Relaxed crystal structures

Ca2Fe2Ge2N (C2/m), relaxed in r2SCAN:
{"group": "C2/m", "cell": {"a": 10.915, "b": 3.965, "c": 7.043, "beta": 128.89}, "sites": [["Ca", "4i", 0.4386, 0, 0.7156], ["Fe", "4i", 0.1939, 0, 0.0811], ["Ge", "4i", 0.1522, 0, 0.696], ["N", "2a", 0, 0, 0]]}

La2Fe2Ge2N (C2/m), relaxed in r2SCAN:
{"group": "C2/m", "cell": {"a": 11.292, "b": 4.03, "c": 7.212, "beta": 125.92}, "sites": [["La", "4i", 0.4468, 0, 0.7105], ["Fe", "4i", 0.1871, 0, 0.0728], ["Ge", "4i", 0.1759, 0, 0.7189], ["N", "2a", 0, 0, 0]]}

Th2Fe2Ge2N (C2/m), relaxed in r2SCAN:
{"group": "C2/m", "cell": {"a": 11.064, "b": 3.848, "c": 7.214, "beta": 125.62}, "sites": [["Th", "4i", 0.4377, 0, 0.72], ["Fe", "4i", 0.2062, 0, 0.0749], ["Ge", "4i", 0.1477, 0, 0.6759], ["N", "2a", 0, 0, 0]]}

Mg2Fe2Ge2N (C2/m), relaxed in r2SCAN:
{"group": "C2/m", "cell": {"a": 10.846, "b": 3.234, "c": 7.016, "beta": 124.04}, "sites": [["Mg", "4i", 0.4434, 0, 0.7546], ["Fe", "4i", 0.1961, 0, 0.0629], ["Ge", "4i", 0.1386, 0, 0.6413], ["N", "2a", 0, 0, 0]]}

Mg2Fe2Ge2N (C2/m), no spin, relaxed in r2SCAN:
{"group": "C2/m", "cell": {"a": 10.349, "b": 3.749, "c": 6.488, "beta": 128.04}, "sites": [["Mg", "4i", 0.4384, 0, 0.7181], ["Fe", "4i", 0.1929, 0, 0.089], ["Ge", "4i", 0.1512, 0, 0.6904], ["N", "2a", 0, 0, 0]]}

Ba2Fe2Ge2N (C2/m), relaxed in r2SCAN:
{"group": "C2/m", "cell": {"a": 11.762, "b": 4.239, "c": 7.626, "beta": 124.5}, "sites": [["Ba", "4i", 0.4481, 0, 0.6988], ["Fe", "4i", 0.1741, 0, 0.0688], ["Ge", "4i", 0.202, 0, 0.7776], ["N", "2a", 0, 0, 0]]}

Na2Fe2Ge2N (C2/m), relaxed in r2SCAN:
{"group": "C2/m", "cell": {"a": 10.878, "b": 3.85, "c": 7.203, "beta": 130.1}, "sites": [["Na", "4i", 0.4278, 0, 0.7145], ["Fe", "4i", 0.1902, 0, 0.0792], ["Ge", "4i", 0.1439, 0, 0.6936], ["N", "2a", 0, 0, 0]]}
